Relaxed point defects in LaGaO3 (R-3c)

Each is one defect in a periodic cell, named by the atoms that it adds and removes. Nearby atoms may have rearranged, and its site needn't be the most stable one. Unless it was free, the lattice is the bulk crystal's, which may come from another functional.

One O vacancy (Ga16La16O47), relaxed in r2SCAN:
79
Lattice="-5.5308 3.1932 8.9003 -5.5308 -3.1932 -8.9003 0 0 26.701" pbc="T T T"
O -4.366 -2.213 -3.45
O -5.823 -1.566 -1.152
La -8.274 -1.602 -1.102
O -4.348 -1.102 1.144
O -7.093 -0.492 1.078
O -1.587 -0.493 1.076
Ga -8.303 -1.46 2.327
O -6.697 -2.122 3.309
La -5.511 0 3.338
O -3.086 0 3.338
La -0.015 0 3.338
Ga -8.303 1.46 4.348
O -4.348 1.102 5.532
O -5.191 -1.601 5.561
O -7.093 0.492 5.598
O -1.587 0.493 5.6
Ga -5.518 -0.013 6.679
O -3.94 -0.517 7.743
O -6.719 -1.109 7.808
O -9.471 -0.491 7.752
La -8.274 1.602 7.778
O -5.823 1.566 7.828
Ga -8.296 -1.583 8.909
Ga -2.772 -1.57 8.917
O -4.355 -2.103 9.954
O -7.937 0.006 10.012
La -5.506 0.033 10.025
La -0.057 0.017 10.036
O -2.528 0.062 10.047
O -4.366 2.213 10.125
Ga -5.522 -3.186 11.111
Ga -8.3 1.589 11.12
O -5.84 -1.572 12.198
O -6.721 1.113 12.225
La -2.763 -1.556 12.252
O -9.47 0.485 12.271
O -3.969 0.575 12.334
Ga -5.544 -0.01 13.361
O -7.131 -0.566 14.388
O -1.587 -0.496 14.441
O -4.347 -1.124 14.481
O -5.27 1.533 14.546
La -8.295 1.576 14.453
La -2.789 1.58 14.523
Ga -5.54 3.18 15.587
O -6.713 -2.157 16.589
La -11.024 0 16.688
O -8.55 0 16.688
La -5.557 0 16.688
O -3.12 0 16.688
O -6.713 2.157 16.788
Ga -5.54 -3.18 17.79
O -5.27 -1.533 18.83
La -8.295 -1.576 18.924
La -2.789 -1.58 18.853
O -1.587 0.496 18.935
O -4.347 1.124 18.895
O -7.131 0.566 18.989
Ga -5.544 0.01 20.015
O -3.969 -0.575 21.042
O -9.47 -0.485 21.105
La -2.763 1.556 21.124
O -6.721 -1.113 21.152
O -5.84 1.572 21.178
Ga -8.3 -1.589 22.257
Ga -5.522 3.186 22.265
O -2.528 -0.062 23.33
La -0.057 -0.017 23.34
O -7.937 -0.006 23.365
La -5.506 -0.033 23.351
O -4.355 2.103 23.422
Ga -8.296 1.583 24.468
Ga -2.772 1.57 24.459
O -9.471 0.491 25.624
O -3.94 0.517 25.633
O -6.719 1.109 25.569
Ga -5.518 0.013 26.698
O -5.191 1.601 27.815
O -6.697 2.122 30.067
